Relaxed structures: amorphous Al38Hf33Y29 oxide

A learned potential made each cell by melting and quenching, and DFT then relaxed it at 0 K.

A cell of the glass, with its volume free (Al15Hf13O65Y11), relaxed in r2SCAN+rVV10:
104
Lattice="10.8568 0 0 0 10.8568 0 0 0 10.8568" pbc="T T T"
O 1.413 0.996 0.171
Y 2.82 3.011 0.182
O 6.879 8.895 0.206
O 9.685 0.924 0.357
Al 8.271 10.604 0.355
O 7.098 1.029 0.571
O 8.407 4.223 0.738
O 4.327 4.483 0.663
Al 0.117 2.023 0.81
Hf 1.426 7.037 0.841
Hf 6.442 4.891 0.852
O 10.636 5.78 1.002
Hf 2.862 10.674 0.981
O 4.194 9.079 1.122
O 7.972 6.721 1.312
O 8.956 9.386 1.476
Al 9.128 5.463 1.745
O 3.758 1.396 1.757
O 1.23 2.951 1.783
Al 7.517 8.394 1.885
Al 4.017 5.344 2.105
O 3.082 6.822 2.072
Y 5.973 1.505 2.395
O 6.277 3.598 2.374
O 5.549 6.276 2.435
O 1.634 9.949 2.403
O 6.162 9.249 2.71
O 0.69 7.326 2.885
Hf 4.528 8.077 2.955
O 3.445 4.29 3.314
Y 10.234 9.027 3.253
O 9.012 5.242 3.438
O 9.834 2.508 3.54
O 8.199 8.102 3.673
O 7.605 0.392 3.82
Y 1.983 2.706 3.806
O 0.887 4.677 4.066
Al 2.102 9.909 4.091
Al 10.096 4.087 4.181
O 3.753 9.4 4.244
Y 7.17 6.062 4.346
Al 1.162 6.395 4.333
O 10.335 0.041 4.355
Al 9.007 1.266 4.46
O 4.841 1.455 4.461
Hf 6.904 9.543 4.652
O 2.308 0.628 4.823
O 5.688 7.745 4.802
Al 3.715 5.079 4.853
O 2.93 6.632 4.858
O 5.449 4.915 5.005
O 1.013 9.075 5.182
O 7.423 2.652 5.398
Al 4.088 0.285 5.61
Hf 5.489 2.986 5.618
O 3.3 3.707 5.836
O 0.148 6.677 5.765
O 0.94 2.415 5.871
O 9.678 4.11 5.864
Hf 0.488 0.419 6.119
O 5.647 10.227 6.088
O 8.164 9.289 6.22
O 9.407 1.284 6.326
Y 4.03 8.082 6.399
O 8.029 6.194 6.469
Al 8.668 2.87 6.63
O 3.138 10.044 6.731
Al 0.618 8.188 6.791
Al 8.421 7.802 7.041
O 4.254 1.577 7.109
Hf 2.127 3.028 7.335
Hf 10.082 5.457 7.308
O 5.794 3.804 7.394
O 0.329 9.85 7.543
O 2.081 7.453 7.558
O 1.089 4.734 7.818
O 9.995 7.604 7.752
O 4.579 6.455 7.853
Y 7.026 10.186 8.041
O 1.626 1.2 8.126
O 8.656 3.775 8.115
Y 6.607 5.585 8.318
O 7.352 7.865 8.43
Hf 3.322 0.003 8.532
O 6.943 1.43 8.552
Hf 2.801 5.983 8.746
Hf 5.301 2.525 8.828
O 4.988 9.521 8.78
O 3.387 3.805 8.865
O 9.658 5.755 9.35
O 8.805 10.011 9.561
Y 0.238 10.378 9.693
O 4.044 1.341 9.926
O 6.399 3.771 9.974
O 2.453 9.855 9.955
Y 8.365 2.59 10.084
Y 8.918 7.779 10.142
O 10.644 3.138 10.313
Al 10.782 4.854 10.342
O 6.012 6.414 10.306
O 3.191 7.241 10.263
Hf 5.067 8.192 10.3
O 1.643 5.321 10.423
O 0.247 8.343 10.748

A cell of the glass, with its volume free (Al15Hf12O63Y11), relaxed in r2SCAN+rVV10:
101
Lattice="10.7557 0 0 0 10.7557 0 0 0 10.7557" pbc="T T T"
O 4.146 8.377 0.112
Y 5.258 6.318 0.153
O 4.087 0.671 0.395
O 2.433 2.659 0.389
O 10.172 3.086 0.52
O 1.571 0.061 0.594
Y 5.724 9.883 0.714
O 1.567 5.163 0.9
O 8.348 8.408 0.935
Hf 8.772 4.531 0.956
Al 6.444 2.094 1.053
Al 1.016 3.517 1.051
O 7.076 5.594 1.422
Hf 2.414 9.197 1.444
Al 3.645 1.934 1.545
O 5.06 2.926 1.717
O 0.357 8.778 1.681
Al 9.52 9.63 1.651
O 6.892 0.597 1.819
O 6.062 8.007 1.934
O 7.67 3.041 1.973
O 4.502 5.864 2.208
O 9.475 5.667 2.448
Hf 7.809 7.188 2.532
O 4.204 9.587 2.53
O 9.423 0.392 2.667
O 2.601 7.5 2.705
O 0.864 3.442 2.853
Y 2.56 5.22 2.952
O 2.978 1.549 3.102
Y 6.003 4.437 3.151
Hf 4.615 7.675 3.332
O 9.137 8.58 3.289
O 1.909 10.002 3.427
Hf 7.761 1.363 3.546
Y 0.524 1.195 3.631
Y 0.622 8.111 3.769
O 5.761 0.477 4.138
Hf 10.205 4.501 4.127
O 6.413 6.575 4.057
Hf 3.68 0.016 4.214
O 9.341 2.607 4.271
O 4.105 4.125 4.323
O 0.94 5.924 4.305
O 6.594 2.963 4.77
O 8.439 5.208 4.832
Al 8.985 9.368 4.931
O 10.659 9.953 4.926
O 4.798 8.991 5.01
O 7.354 8.673 5.139
O 8.088 0.199 5.188
O 3.399 6.808 5.321
Al 6.394 10.132 5.354
O 1.022 1.366 5.822
O 9.657 7.78 5.779
O 4.029 1.341 5.943
Hf 4.81 3.13 5.886
Hf 7.746 6.813 5.941
O 0.06 4.159 6.038
O 2.641 10.023 6.123
Al 0.922 10.432 6.246
Y 8.247 3.39 6.316
Al 4.406 7.802 6.314
Y 1.74 5.648 6.43
O 5.97 7.274 6.937
O 3.528 4.263 7.073
O 5.875 10.239 7.094
O 6.209 3.14 7.446
O 8.206 5.401 7.389
Hf 3.865 0.036 7.541
Y 0.624 2.588 7.551
Al 10.057 8.131 7.566
O 0.716 7.015 7.682
O 8.206 8.243 7.726
O 0.118 9.764 7.652
O 9.274 2.309 7.874
O 4.07 8.589 7.881
Al 6.49 8.738 7.94
O 3.299 1.953 8.632
O 1.321 4.393 8.704
Hf 3.277 4.106 9.022
Al 8.151 5.533 9.095
O 2.648 10.25 9.055
Al 6.323 3.179 9.189
O 0.66 1.213 9.306
O 3.309 6.262 9.35
Al 3.233 8.137 9.374
O 9.948 8.196 9.45
O 6.754 9.335 9.584
O 7.104 6.794 9.698
Hf 0.469 9.894 9.744
O 7.79 3.958 9.82
Y 9.131 1.691 9.912
O 5.098 4.231 9.894
Y 0.781 6.318 9.868
Al 8.194 8.268 9.907
Al 2.495 1.059 10.081
O 6.7 1.727 10.115
O 9.502 5.69 10.216
O 1.708 8.284 10.287
O 9.553 10.481 10.741

A cell of the glass, with its volume free (Al13Hf13O62Y11), relaxed in r2SCAN+rVV10:
99
Lattice="10.8261 0 0 0 10.8261 0 0 0 10.8261" pbc="T T T"
O 6.166 5.983 0.011
O 1.001 6.586 0.218
Y 8.457 9.906 0.281
Y 1.804 0.995 0.447
O 6.741 3.422 0.391
Al 7.619 5.024 0.589
O 3.849 4.06 0.955
Hf 1.775 4.638 1.03
Al 10.162 6.731 1.12
Y 2.296 8.366 1.096
Hf 5.134 10.293 1.064
Hf 5.092 2.647 1.428
O 1.324 2.778 1.378
O 8.373 6.614 1.476
O 1.075 10.089 1.67
O 10.648 5.09 1.758
O 4.334 8.617 1.868
O 6.928 10.762 1.874
O 3.94 0.964 2.006
O 2.698 6.231 2.222
O 9.022 9.38 2.277
O 8.145 4.309 2.384
O 0.285 7.629 2.448
Al 7.832 5.964 3.004
O 5.515 2.814 3.317
Al 9.933 4.521 3.264
Hf 10.756 9.509 3.278
Al 1.498 6.736 3.406
Al 7.64 10.067 3.373
Y 4.561 7.17 3.541
O 6.313 5.967 3.768
Y 7.588 2.476 3.948
O 9.803 2.957 4.006
O 6.641 8.698 3.955
O 0.789 5.318 4.156
O 2.415 8.033 4.156
O 9.055 5.864 4.289
O 6.523 0.42 4.437
Y 4.053 1.478 4.397
O 9.194 10.484 4.422
O 1.182 10.745 4.429
O 2.273 2.755 4.585
Al 2.021 4.372 5.103
O 3.362 5.532 5.056
O 0.053 8.429 5.119
O 3.862 10.181 5.124
Y 0.247 1.719 5.23
Hf 5.772 9.615 5.54
O 7.313 3.769 5.589
Hf 2.029 9.377 5.726
Y 7.194 6.164 5.84
O 5.255 7.515 5.802
Y 10.535 6.299 6.051
Hf 9.448 9.709 6.338
O 4.932 1.951 6.472
O 0.958 4.454 6.531
O 8.851 7.7 6.647
O 7.417 9.805 6.591
O 9.436 0.98 6.74
Hf 3.979 6.211 6.8
O 1.312 1.826 7.08
O 2.698 7.797 7.053
O 0.506 9.985 7.096
Hf 6.256 3.238 7.171
O 5.767 5.218 7.283
O 8.836 5.365 7.404
O 2.829 10.459 7.592
O 3.299 4.58 7.747
O 5.204 9.638 7.857
Al 1.347 0.43 8.145
O 0.052 6.9 8.177
Hf 1.604 3.466 8.255
Al 6.971 9.768 8.315
O 7.883 2.949 8.546
O 6.81 0.742 8.598
Y 4.49 0.972 8.552
Hf 8.862 7.088 8.645
O 7.006 7.77 8.583
Hf 9.317 1.194 8.735
Al 9.085 4.2 8.689
Hf 3.454 8.868 8.683
O 8.793 9.815 8.727
O 10.449 3.156 8.824
O 5.374 3.005 9.022
O 4.384 7.107 9.217
O 2.514 1.781 9.26
O 0.228 0.516 9.536
Al 0.564 7.529 9.664
Y 4.41 4.8 9.751
O 1.751 8.731 9.753
O 2.09 4.534 9.927
Al 6.877 2.066 9.954
O 8.724 5.33 9.984
Al 5.983 7.488 9.99
O 9.768 7.87 10.442
O 3.704 10.107 10.372
O 8.412 1.216 10.557
O 6.373 9.132 10.572
O 5.481 1.222 10.785

A cell of the glass, with its volume free (Al15Hf12O63Y11), relaxed in r2SCAN+rVV10:
101
Lattice="10.8213 0 0 0 10.8213 0 0 0 10.8213" pbc="T T T"
Y 2.408 2.63 0.009
Al 1.711 8.501 0.236
Y 5.001 8.582 0.295
O 6.942 2.211 0.48
O 10.727 4.196 0.474
O 4.539 3.212 0.797
O 8.234 7.93 0.845
O 9.068 0.53 0.946
O 7.951 4.783 0.885
O 0.788 7.142 1.002
Al 8.04 9.806 1.021
O 6.274 10.271 1.094
Hf 5.181 1.23 1.235
O 3.062 9.21 1.209
O 0.464 9.511 1.228
Al 10.774 0.385 1.286
O 3.016 5.654 1.376
Hf 1.032 5.256 1.726
O 5.667 7.33 1.989
Hf 7.407 3.2 2.238
O 2.006 3.36 2.153
Hf 7.451 6.438 2.154
Hf 10.4 8.087 2.44
O 3.571 0.892 2.516
O 8.928 9.534 2.641
O 0.851 0.749 2.745
O 9.704 6.163 2.653
Y 4.168 4.477 2.818
O 6.349 4.767 2.818
Hf 2.315 9.964 2.897
O 6.062 1.915 2.989
O 8.921 3.055 3.496
O 1.22 5.397 3.706
O 1.038 8.508 3.694
Hf 1.926 2.177 3.786
O 7.59 7.46 3.883
O 3.893 9.37 3.941
Al 8.184 9.928 4.159
Y 5.397 7.891 4.267
O 6.486 10.035 4.326
Y 4.835 0.61 4.462
O 3.717 2.92 4.502
Y 10.057 4.872 4.504
O 4.142 5.96 4.604
O 2.345 0.396 4.849
O 0.351 2.79 4.808
O 9.078 0.533 4.901
Al 9.523 2.177 4.894
O 7.902 5.252 5.042
Y 2.066 6.574 5.364
O 8.972 8.992 5.445
O 10.441 6.594 5.866
Hf 8.219 7.124 5.866
O 6.566 2.852 6.123
Al 1.818 10.167 6.123
Y 4.45 4.154 6.282
O 2.324 8.517 6.27
O 9.119 3.155 6.393
O 6.427 7.778 6.429
Al 9.394 10.385 6.419
Al 7.594 4.313 6.523
O 2.407 4.723 6.591
O 5.256 0.392 6.702
O 0.239 10.494 6.861
Al 6.667 1.403 7.059
O 8.013 0.229 7.3
O 8.574 5.602 7.361
O 6.196 4.929 7.604
O 2.657 10.536 7.647
O 4.162 6.903 7.719
Y 6.576 9.383 7.919
Al 9.795 3.209 8.044
Hf 10.237 6.56 7.965
O 8.96 8.174 7.973
O 1.444 6.737 8.115
O 4.451 2.932 8.154
O 0.098 4.509 8.237
Al 1.802 4.961 8.185
Hf 2.929 8.388 8.252
Al 5.655 6.389 8.441
Hf 4.107 0.961 8.462
O 10.122 1.557 8.515
O 2.2 1.889 8.705
Hf 0.945 0.399 8.817
O 6.34 1.389 8.824
O 4.626 9.525 8.952
O 8.545 3.532 9.314
O 6.623 7.602 9.316
O 1.354 9.267 9.479
Y 5.946 3.578 9.7
O 2.504 4.609 9.731
Y 8.326 1.145 9.795
Al 8.339 7.885 9.794
O 9.385 6.387 9.857
O 8.096 9.722 9.943
O 5.136 5.62 10.011
O 3.088 7.502 10.209
O 3.974 0.932 10.458
Al 9.253 4.732 10.515
Al 3.482 5.81 10.524
O 0.822 1.041 10.756

A cell of the glass, with its volume free (Al15Hf13O65Y11), relaxed in r2SCAN+rVV10:
104
Lattice="11.0601 0 0 0 11.0601 0 0 0 11.0601" pbc="T T T"
O 3.607 3.765 0.013
Y 6.072 10.421 0.026
O 2.222 10.686 0.018
O 2.698 6.529 0.121
Hf 6.162 6.913 0.087
O 0.393 3.893 0.193
Y 2.045 2.223 0.268
O 5.277 1.63 0.382
O 4.83 8.485 0.365
O 10.74 1.288 0.494
Hf 2.812 8.486 0.46
O 7.908 0.584 0.58
O 0.659 8.424 0.604
O 8.743 3.798 0.755
Hf 0.342 10.354 0.777
Hf 9.108 7.775 0.928
Al 3.589 5.247 0.978
Y 0.706 6.192 1.416
O 7.714 6.449 1.381
O 5.135 5.853 1.513
Hf 10.288 3.037 1.793
O 9.602 9.92 1.798
Y 6.986 4.397 1.958
Al 4.913 1.431 2.071
Al 8.496 0.281 2.202
O 5.441 10.819 2.229
O 3.188 1.495 2.288
O 2.509 5.16 2.371
O 2.442 7.978 2.533
O 10.691 4.741 2.698
O 10.062 7.353 2.701
O 1.239 10.46 2.696
O 8.961 1.867 2.793
O 0.899 2.394 2.767
O 5.792 2.668 3.039
Al 1.793 0.984 3.21
O 7.724 10.469 3.495
Al 2.687 6.532 3.668
O 8.181 4.506 3.827
Al 6.021 10.375 3.842
Al 1.997 9.219 3.87
Y 9.602 9.273 4.024
Hf 9.686 5.79 4.187
Y 1.722 3.939 4.348
O 1.027 6.149 4.327
O 3.582 5.357 4.646
O 8.309 7.626 4.637
O 5.661 8.838 4.597
O 3.305 10.232 4.592
O 9.891 0.358 4.764
Al 5.569 2.428 4.783
O 5.352 0.618 4.902
O 2.839 7.859 4.934
O 1.752 1.125 4.99
Y 8.866 2.438 4.969
O 0.583 9.265 5.039
O 3.866 2.614 5.247
O 10.419 4.01 5.229
Al 3.544 0.793 5.359
Al 4.166 8.852 5.535
O 6.876 2.474 5.981
O 10.159 6.502 6.038
Hf 0.185 0.301 6.147
Hf 6.986 7.869 6.06
Al 3.996 5.831 6.232
Y 1.035 7.38 6.28
O 5.026 7.278 6.431
O 7.004 10.017 6.514
O 1.657 3.878 6.6
O 7.557 5.997 6.795
O 10.526 2.007 6.856
Al 11.012 3.716 6.895
O 3.716 0.832 7.133
O 4.699 4.627 7.207
O 3.87 9.343 7.223
O 9.866 10.242 7.292
O 2.768 6.513 7.4
Y 5.972 0.758 7.519
Y 3.347 2.99 7.609
Al 8.227 9.931 7.736
Hf 9.282 6.552 7.845
O 1.263 10.412 7.764
O 8.107 8.217 7.855
O 10.462 4.768 8.194
O 10.918 7.829 8.211
Y 6.511 4.717 8.371
Hf 3.988 7.703 8.374
Al 10.983 9.528 8.497
O 5.416 2.636 8.776
Hf 3 10.815 8.837
O 7.723 0.059 8.926
O 5.514 6.724 9.231
O 2.488 1.702 9.3
O 4.954 10.705 9.262
O 9.063 2.693 9.368
O 8.269 5.668 9.387
O 2.732 8.765 9.489
O 10.376 10.279 9.972
Hf 9.129 0.933 10.127
Hf 9.718 4.465 10.142
Al 5.171 3.062 10.478
O 6.229 4.452 10.682
O 10.125 6.386 11.016
O 7.483 8.576 11.036

A cell of the glass, with its volume free (Al13Hf12O60Y11), relaxed in r2SCAN+rVV10:
96
Lattice="10.4575 0 0 0 10.4575 0 0 0 10.4575" pbc="T T T"
O 5.087 8.008 0.037
O 8.767 1.39 0.228
Al 1.514 1.087 0.335
O 5.557 5.273 0.389
O 3.354 1.287 0.462
Y 9.367 3.625 0.773
O 3.034 9.186 0.836
O 6.991 9.379 0.813
O 0.896 2.582 1.004
O 6.167 1.591 1.147
Y 4.689 3.327 1.076
O 2.825 4.56 1.05
Y 3.615 6.791 1.142
Hf 5.002 10.144 1.099
O 9.159 5.996 1.232
Hf 8.92 10.015 1.156
Y 7.016 7.015 1.259
O 0.587 10.314 1.342
Al 1.684 9.107 1.945
Al 1.672 3.708 2.089
O 1.382 7.39 2.056
O 9.01 8.304 2.505
O 8.306 3.429 2.625
O 4.978 8.839 2.735
O 0.276 4.561 2.794
O 5.384 6.32 2.805
Hf 10.199 6.675 2.936
O 8.216 0.224 3.013
O 4.563 0.854 3.096
O 5.25 3.497 3.205
Y 6.906 1.887 3.251
O 2.555 3.22 3.53
O 2.272 9.637 3.484
Al 3.965 9.824 3.904
Al 9.123 4.113 4.038
Al 5.53 7.678 4.03
Al 5.031 5.024 4.096
O 8.602 5.804 4.336
O 0.092 0.821 4.445
Hf 8.731 9.357 4.428
O 7.145 8.176 4.556
O 0.143 8.522 4.575
Hf 4.044 2.239 4.674
O 3.431 5.618 4.667
O 0.733 6.167 4.704
Al 1.183 10.004 4.808
O 8.087 2.951 5.122
Hf 1.758 4.495 5.087
O 4.327 8.49 5.091
O 5.777 6.231 5.2
O 10.363 3.543 5.268
O 3.407 0.365 5.406
O 5.946 1.536 5.389
Al 9.591 1.815 5.508
O 5.025 3.854 5.618
O 8.44 0.384 5.852
O 2.529 2.791 6.057
Hf 7.638 6.604 6.085
Al 6.574 3.182 6.155
Hf 0.334 7.256 6.37
O 8.894 8.266 6.453
Hf 4.159 6.375 6.604
Al 4.142 9.599 6.605
O 1.199 9.912 6.572
Al 6.927 0.585 6.764
O 1.977 5.672 6.887
O 7.216 4.684 6.998
O 5.835 9.718 6.958
O 9.458 5.954 7.139
O 10.236 1.82 7.239
Hf 1.843 1.358 7.316
O 3.543 8.103 7.423
O 7.069 2.202 7.546
O 6.105 6.929 7.534
Y 9.189 3.817 7.72
O 3.478 0.259 7.964
Y 9.783 9.963 8.076
O 4.322 5.205 8.203
O 0.566 7.994 8.218
O 7.723 0.068 8.456
O 2.57 2.546 8.773
Y 6.461 8.709 8.918
Y 2.269 4.752 9.047
Hf 6.24 5.149 8.95
Y 2.413 8.781 9.121
O 1.125 0.34 9.207
Al 4.023 1.492 9.217
O 0.024 4.553 9.342
O 5.221 2.852 9.396
O 5.367 0.252 9.584
Hf 7.011 1.669 9.627
O 7.776 3.712 9.576
O 7.554 6.645 9.58
Y 9.827 6.729 9.639
O 2.207 6.75 9.91
O 9.304 8.853 10.004
